Hexagonal Au2Sb3 from first principles

This crystal was derived from Au2Bi3 (P63/mmc; itself a constructed crystal) by replacing Bi by Sb.

Method
Structure relaxed by PBEsol in our DFT code. Relaxed separately: the machine-learned potential PET-OMat-S, r2SCAN (our DFT code) and mBEEF (VASP).

Computing times, on virtual CPUs of a shared AMD EPYC server
Method | k-points | One run
PBEsol (our DFT code) | 8×8×3 | 48 s on 1 CPU
r2SCAN (our DFT code) | 8×8×3 | 42 s on 1 CPU
mBEEF (VASP) | 8×8×3 | not given
HISS (our DFT code) | 8×8×3 | 2.2 min on 8 CPUs
PET-OMat-S | n/a | under 1 s on 1 CPU
One run is the wall time to compute the 10-atom cell from scratch, at fixed geometry with those k-points, plus any analysis of its bands, orbitals and charges, which differs between methods.

mBEEF is a meta-GGA that was fitted to molecules, solids and adsorption together. The density of states is a broadened average over interpolated bands, and can be 20% or more from the value at the Fermi level itself.

Properties
Method | Formation energy (eV/atom) | Volume per atom (Å³) | Density of states at E_F (states/eV per atom) | Highest phonon at Γ (cm⁻¹)
PBEsol | 0.014 | 24.55 | 0.48 | 129
PET-OMat-S | 0.004 | 25.64 | n/a | 122
r2SCAN | 0.098 | 25.22 | 0.48 | 119
mBEEF | −0.086 | 24.23 | 0.46 | n/a

It has no band gap in PBEsol. It has none in HISS either.

Stability
At 0 K, PBEsol finds almost no stiffness against one strain.

Structure
Hexagonal, P63/mmc (No. 194), with a = 4.642 Å, c = 13.153 Å
Au 4f (1/3, 2/3, 0.1419)
Sb 2b (0, 0, 1/4), 4f (2/3, 1/3, 0.0788)